Relaxed structures: Im-3m Li(111) on Pm-3m HfIr3(111)

4 cells of Li(111) on 3 of HfIr3(111), with [1-10] along [1-21]; the film is strained by −2.1% and −2.1% in the plane and +1.3% along its normal. The learned potential PET-MAD placed the film on the substrate, for up to three pairs of terminations. DFT then relaxed up to 6 Å on each side of the interface, with the rest of the substrate held and the rest of the film rigid, and the same atoms of each slab alone.

The interface (Hf18Ir54Li48), relaxed in r2SCAN+rVV10:
120
Lattice="0 9.6167 0 -8.3283 -4.8083 0 0 0 38.4" pbc="T T F"
Ir -8.327 -3.205 7.486
Ir -6.945 -0.809 7.486
Ir -4.165 -0.805 7.486
Hf -8.326 1.599 7.511
Ir -5.551 1.603 7.486
Hf -2.774 1.599 7.511
Ir -6.941 4.003 7.486
Ir -4.169 3.999 7.486
Ir -1.388 4.003 7.486
Hf -5.55 6.407 7.511
Ir -2.775 6.412 7.486
Ir -1.393 8.808 7.486
Ir -6.938 -4.003 9.703
Ir -5.554 -1.608 9.701
Hf -2.782 -1.6 9.689
Ir -6.942 0.802 9.702
Ir -4.161 0.806 9.703
Ir -1.39 0.802 9.702
Hf -5.558 3.208 9.689
Ir -2.778 3.201 9.701
Hf -0.006 3.208 9.689
Ir -4.166 5.61 9.702
Ir -1.385 5.614 9.703
Ir -0.002 8.009 9.701
Ir -6.94 -2.404 11.973
Ir -4.164 -2.404 11.973
Hf -5.552 0 11.973
Ir -2.776 0 11.973
Hf 0 0 11.973
Ir -6.94 2.404 11.973
Ir -4.164 2.404 11.973
Ir -1.388 2.404 11.973
Ir -5.552 4.808 11.973
Hf -2.776 4.808 11.973
Ir 0 4.808 11.973
Ir -1.388 7.213 11.973
Ir -8.323 -3.203 14.25
Ir -6.939 -0.807 14.249
Hf -8.325 1.601 14.226
Ir -5.547 1.605 14.249
Hf -2.773 1.6 14.226
Ir -4.165 4 14.249
Ir -1.381 4.003 14.248
Hf -5.55 6.408 14.226
Ir -2.772 6.415 14.248
Ir -1.388 8.809 14.25
Ir -4.158 -0.806 14.25
Ir -6.933 4.001 14.251
Hf -8.325 -1.607 16.52
Ir -5.541 -1.613 16.501
Ir -6.933 0.794 16.501
Ir -4.152 0.798 16.504
Ir -1.379 0.8 16.503
Ir -8.322 3.192 16.506
Hf -5.545 3.204 16.522
Ir -2.765 3.191 16.503
Ir -6.924 5.602 16.504
Ir -4.16 5.603 16.502
Ir -1.375 5.609 16.5
Hf -2.768 8.008 16.521
Hf -8.317 4.797 18.644
Hf -2.76 4.797 18.628
Hf -5.537 -0.011 18.655
Ir -6.954 -2.396 18.768
Ir -8.318 -0.025 18.775
Ir -2.766 -0.024 18.771
Ir -6.91 2.402 18.773
Ir -4.186 2.41 18.78
Ir -1.362 2.405 18.811
Ir -5.542 4.794 18.815
Ir -4.14 7.215 18.779
Ir -1.403 7.221 18.81
Li -8.3 1.564 20.738
Li -2.807 1.582 20.735
Li -5.539 -3.157 20.761
Li -7.067 -0.889 21.029
Li -8.199 -3.169 21.091
Li -3.996 -0.845 21.055
Li -1.468 -0.767 21.105
Li -5.589 1.688 21.086
Li -6.91 3.862 21.065
Li -4.17 3.925 21.067
Li -1.342 4.001 21.102
Li -2.84 6.439 21.052
Li -1.548 2.101 23.235
Li -5.561 4.965 23.244
Li -1.157 6.956 23.217
Li -5.561 -0.194 23.267
Li -8.324 -0.265 23.829
Li -4.244 2.322 23.752
Li -8.31 4.651 23.834
Li -4.007 7.14 23.806
Li -2.77 4.657 24.633
Li -2.764 -0.139 24.736
Li -6.895 2.259 24.697
Li -6.935 -2.534 24.762
Li -5.531 -0.134 26.036
Li -1.367 2.27 26.036
Li -5.531 4.675 26.036
Li -1.367 7.079 26.036
Li -8.304 -0.134 26.925
Li -4.14 2.27 26.925
Li -8.304 4.674 26.925
Li -4.14 7.078 26.925
Li -6.915 -2.538 28.052
Li -2.751 -0.134 28.052
Li -6.915 2.27 28.052
Li -2.751 4.675 28.052
Li -5.527 -0.135 29.083
Li -1.363 2.269 29.083
Li -5.527 4.673 29.083
Li -1.363 7.078 29.083
Li -8.302 -0.133 29.781
Li -4.138 2.271 29.781
Li -8.302 4.675 29.781
Li -4.138 7.08 29.781
Li -6.913 -2.538 31.133
Li -2.749 -0.134 31.133
Li -6.913 2.271 31.133
Li -2.749 4.675 31.133

The strained slab of Im-3m Li(111) alone (Li48), relaxed in r2SCAN+rVV10:
48
Lattice="0 9.6167 0 -8.3283 -4.8083 0 0 0 25.6" pbc="T T F"
Li -5.525 -0.132 7.047
Li -1.361 2.272 7.047
Li -5.525 4.677 7.047
Li -1.361 7.081 7.047
Li -8.298 -0.128 8.328
Li -4.134 2.277 8.328
Li -8.298 4.681 8.328
Li -4.134 7.085 8.328
Li -6.912 -2.538 9.059
Li -2.748 -0.133 9.059
Li -6.912 2.271 9.059
Li -2.748 4.675 9.059
Li -5.527 -0.139 10.173
Li -1.363 2.265 10.173
Li -5.527 4.669 10.173
Li -1.363 7.073 10.173
Li -8.3 -0.138 11.267
Li -4.136 2.267 11.267
Li -8.3 4.671 11.267
Li -4.136 7.075 11.267
Li -6.911 -2.542 12.206
Li -2.747 -0.138 12.206
Li -6.911 2.266 12.206
Li -2.747 4.671 12.206
Li -5.523 -0.141 13.327
Li -1.359 2.263 13.327
Li -5.523 4.667 13.327
Li -1.359 7.072 13.327
Li -8.297 -0.142 14.216
Li -4.132 2.263 14.216
Li -8.297 4.667 14.216
Li -4.132 7.071 14.216
Li -6.907 -2.545 15.343
Li -2.743 -0.141 15.343
Li -6.907 2.263 15.343
Li -2.743 4.667 15.343
Li -5.519 -0.142 16.374
Li -1.355 2.262 16.374
Li -5.519 4.666 16.374
Li -1.355 7.071 16.374
Li -8.294 -0.14 17.072
Li -4.13 2.264 17.072
Li -8.294 4.668 17.072
Li -4.13 7.072 17.072
Li -6.905 -2.545 18.424
Li -2.741 -0.141 18.424
Li -6.905 2.263 18.424
Li -2.741 4.668 18.424
